Relaxed crystal structures

Sr3Rh2Sn2 (Pbcm), relaxed in r2SCAN:
{"group": "Pbcm", "cell": {"a": 6.238, "b": 8.456, "c": 14.407}, "sites": [["Sr", "4d", 0.1342, 0.2384, 0.25], ["Sr", "8e", 0.3506, 0.6034, 0.5945], ["Rh", "8e", 0.1306, 0.5306, 0.0893], ["Sn", "4c", 0.1148, 0.25, 0], ["Sn", "4d", 0.3454, 0.5889, 0.25]]}

YRhSn (P-62m), relaxed in r2SCAN:
{"group": "P-62m", "cell": {"a": 7.556, "c": 3.812}, "sites": [["Y", "3f", 0.4056, 0, 0], ["Rh", "1a", 0, 0, 0], ["Rh", "2d", "1/3", "2/3", 0.5], ["Sn", "3g", 0.7383, 0, 0.5]]}

Sr2Rh5B4 (Fmmm), relaxed in r2SCAN:
{"group": "Fmmm", "cell": {"a": 5.54, "b": 10.062, "c": 11.257}, "sites": [["Sr", "8i", 0, 0, 0.3562], ["Rh", "4a", 0, 0, 0], ["Rh", "8e", 0.25, 0.25, 0], ["Rh", "8f", 0.25, 0.25, 0.25], ["B", "16m", 0, 0.1649, 0.1281]]}

Sr3Au8Sn3 (Pnnm), relaxed in r2SCAN:
{"group": "Pnnm", "cell": {"a": 9.699, "b": 14.358, "c": 4.69}, "sites": [["Sr", "2a", 0, 0, 0], ["Sr", "4g", 0.0054, 0.3038, 0], ["Au", "4g", 0.1961, 0.4972, 0], ["Au", "4g", 0.278, 0.1244, 0], ["Au", "4g", 0.2826, 0.8644, 0], ["Au", "4g", 0.3812, 0.3465, 0], ["Sn", "2d", 0, 0.5, 0.5], ["Sn", "4g", 0.3422, 0.6732, 0]]}

Rh2Sn (Pnma), relaxed in r2SCAN:
{"group": "Pnma", "cell": {"a": 5.544, "b": 4.235, "c": 8.04}, "sites": [["Rh", "4c", 0.0463, 0.25, 0.2245], ["Rh", "4c", 0.1689, 0.25, 0.5694], ["Sn", "4c", 0.1907, 0.25, 0.8988]]}

SrMgSn (Pnma), relaxed in r2SCAN:
{"group": "Pnma", "cell": {"a": 8.209, "b": 4.888, "c": 8.856}, "sites": [["Sr", "4c", 0.0109, 0.25, 0.1895], ["Mg", "4c", 0.1474, 0.25, 0.5678], ["Sn", "4c", 0.2788, 0.25, 0.8931]]}

LiSr2MgSn2 (P21/c), relaxed in r2SCAN:
{"group": "P2_1/c", "cell": {"a": 9.908, "b": 8.672, "c": 8.128, "beta": 89.92}, "sites": [["Sr", "4e", 0.1318, 0.197, 0.0038], ["Sr", "4e", 0.6182, 0.2043, 0.002], ["Mg", "4e", 0.124, 0.5741, 0.1587], ["Li", "4e", 0.6268, 0.5725, 0.1621], ["Sn", "4e", 0.1253, 0.8983, 0.2856], ["Sn", "4e", 0.6239, 0.9078, 0.2874]]}

ThRhSn (P-62m), relaxed in r2SCAN:
{"group": "P-62m", "cell": {"a": 7.548, "c": 4.117}, "sites": [["Th", "3f", 0.4134, 0, 0], ["Rh", "1a", 0, 0, 0], ["Rh", "2d", "1/3", "2/3", 0.5], ["Sn", "3g", 0.7507, 0, 0.5]]}
